Relaxed crystal structures

CaLaMn2O6 (P21/m), relaxed in r2SCAN:
{"group": "P2_1/m", "cell": {"a": 5.391, "b": 7.67, "c": 5.402, "beta": 90.03}, "sites": [["La", "2e", 0.0182, 0.25, 0.9961], ["Ca", "2e", 0.5231, 0.25, 0.5043], ["Mn", "2c", 0, 0, 0.5], ["Mn", "2b", 0.5, 0, 0], ["O", "2e", 0.5109, 0.25, 0.0637], ["O", "2e", 0.9726, 0.25, 0.4489], ["O", "4f", 0.2754, 0.0401, 0.7254], ["O", "4f", 0.7791, 0.0207, 0.7791]]}

BaLaMn2O6 (R-3), relaxed in r2SCAN:
{"group": "R-3", "cell": {"a": 5.633, "c": 27.371}, "sites": [["Ba", "6c", 0, 0, 0.129], ["La", "6c", 0, 0, 0.2903], ["Mn", "3a", 0, 0, 0], ["Mn", "3b", 0, 0, 0.5], ["Mn", "6c", 0, 0, 0.4098], ["O", "18f", 0.2379, 0.3543, 0.0381], ["O", "18f", 0.463, 0.9697, 0.1228]]}

LaMnTeO6 (C2/c), relaxed in r2SCAN:
{"group": "C2/c", "cell": {"a": 5.34, "b": 8.803, "c": 10.401, "beta": 91.59}, "sites": [["La", "4a", 0, 0, 0], ["Mn", "4e", 0, 0.3278, 0.25], ["Te", "4e", 0, 0.6642, 0.25], ["O", "8f", 0.1252, 0.4943, 0.3532], ["O", "8f", 0.1621, 0.1965, 0.863], ["O", "8f", 0.1931, 0.1765, 0.3474]]}

BaLaMnO4 (P4/mmm), relaxed in r2SCAN:
{"group": "P4/mmm", "cell": {"a": 3.907, "c": 13.374}, "sites": [["Mn", "1a", 0, 0, 0], ["Mn", "1d", 0.5, 0.5, 0.5], ["La", "2h", 0.5, 0.5, 0.1369], ["Ba", "2g", 0, 0, 0.3532], ["O", "2f", 0, 0.5, 0], ["O", "2e", 0, 0.5, 0.5], ["O", "2g", 0, 0, 0.1465], ["O", "2h", 0.5, 0.5, 0.3009]]}

La3Mn2Al3O12 (R3), relaxed in r2SCAN:
{"group": "R3", "cell": {"a": 5.322, "c": 26.152}, "sites": [["La", "3a", 0, 0, 0.125], ["La", "3a", 0, 0, 0.6275], ["La", "3a", 0, 0, 0.8756], ["Mn", "3a", 0, 0, 0.388], ["Mn", "3a", 0, 0, 0.0012], ["Al", "3a", 0, 0, 0.2509], ["Al", "3a", 0, 0, 0.5007], ["Al", "3a", 0, 0, 0.7506], ["O", "9b", 0.3311, 0.2536, 0.0421], ["O", "9b", -0.0001, 0.4587, 0.1249], ["O", "9b", 0.6672, 0.8682, 0.209], ["O", "9b", 0.3425, 0.1252, 0.2908]]}

La3Mn2Fe3O12 (R3), relaxed in r2SCAN:
{"group": "R3", "cell": {"a": 5.469, "c": 26.66}, "sites": [["La", "3a", 0, 0, 0.126], ["La", "3a", 0, 0, 0.6304], ["La", "3a", 0, 0, 0.8789], ["Mn", "3a", 0, 0, 0.3908], ["Mn", "3a", 0, 0, 0.0036], ["Fe", "3a", 0, 0, 0.2551], ["Fe", "3a", 0, 0, 0.5033], ["Fe", "3a", 0, 0, 0.7511], ["O", "9b", 0.3179, 0.2661, 0.0431], ["O", "9b", -0.0014, 0.4373, 0.1268], ["O", "9b", 0.6686, 0.8916, 0.2119], ["O", "9b", 0.3553, 0.1126, 0.2934]]}

La3Mn2Ga3O12 (R3), relaxed in r2SCAN:
{"group": "R3", "cell": {"a": 5.44, "c": 26.489}, "sites": [["La", "3a", 0, 0, 0.126], ["La", "3a", 0, 0, 0.6284], ["La", "3a", 0, 0, 0.8771], ["Mn", "3a", 0, 0, 0.3903], ["Mn", "3a", 0, 0, 0.0024], ["Ga", "3a", 0, 0, 0.2541], ["Ga", "3a", 0, 0, 0.5021], ["Ga", "3a", 0, 0, 0.7499], ["O", "9b", 0.3227, 0.2627, 0.0422], ["O", "9b", -0.0001, 0.4416, 0.1254], ["O", "9b", 0.668, 0.8873, 0.2108], ["O", "9b", 0.3533, 0.1136, 0.2923]]}

La3Mn3Fe2O12 (P1), relaxed in r2SCAN:
{"group": "P1", "cell": {"a": 5.459, "b": 5.413, "c": 9.446, "alpha": 73.24, "beta": 105.34, "gamma": 119.31}, "sites": [["La", "1a", 0.126, 0.874, 0.378], ["La", "1a", 0.6121, 0.362, 0.8866], ["La", "1a", 0.8677, 0.1166, 0.634], ["Mn", "1a", 0.374, 0.6321, 0.1027], ["Mn", "1a", 0.0015, 0.9879, 0.018], ["Mn", "1a", 0.2383, 0.7345, 0.7634], ["Fe", "1a", 0.4947, 0.4965, 0.5008], ["Fe", "1a", 0.753, 0.2515, 0.2563], ["O", "1a", 0.4005, 0.2492, 0.1345], ["O", "1a", 0.778, 0.0033, 0.139], ["O", "1a", 1.009, 0.6397, 0.1384], ["O", "1a", 0.1217, 0.3019, 0.3971], ["O", "1a", 0.7063, 0.4276, 0.4], ["O", "1a", 0.5762, 0.8826, 0.4004], ["O", "1a", 0.8724, 0.6613, 0.6464], ["O", "1a", 0.3162, 0.5602, 0.6473], ["O", "1a", 0.414, 0.1001, 0.6418], ["O", "1a", 0.593, 0.8004, 0.8864], ["O", "1a", 0.1643, 0.934, 0.8782], ["O", "1a", 0.0487, 0.3608, 0.888]]}

La3Mn2Fe3O12 (R3), relaxed in PBE+U:
{"group": "R3", "cell": {"a": 5.526, "c": 27.114}, "sites": [["La", "3a", 0, 0, 0], ["La", "3a", 0, 0, 0.2487], ["La", "3a", 0, 0, 0.4984], ["Mn", "3a", 0, 0, 0.7598], ["Mn", "3a", 0, 0, 0.8731], ["Fe", "3a", 0, 0, 0.1199], ["Fe", "3a", 0, 0, 0.3744], ["Fe", "3a", 0, 0, 0.6267], ["O", "9b", 0.0012, 0.6119, 0.7485], ["O", "9b", 0.0027, 0.4361, 0.5], ["O", "9b", 0.0138, 0.4351, 0.9941], ["O", "9b", 0.1092, 0.7703, 0.5794]]}

BaLaMn2O6 (R-3), relaxed in PBE+U:
{"group": "R-3", "cell": {"a": 5.725, "c": 27.871}, "sites": [["Ba", "6c", 0, 0, 0.1292], ["La", "6c", 0, 0, 0.2928], ["Mn", "3a", 0, 0, 0], ["Mn", "3b", 0, 0, 0.5], ["Mn", "6c", 0, 0, 0.4098], ["O", "18f", 0.2542, 0.3604, 0.0377], ["O", "18f", 0.4526, 0.9667, 0.1228]]}
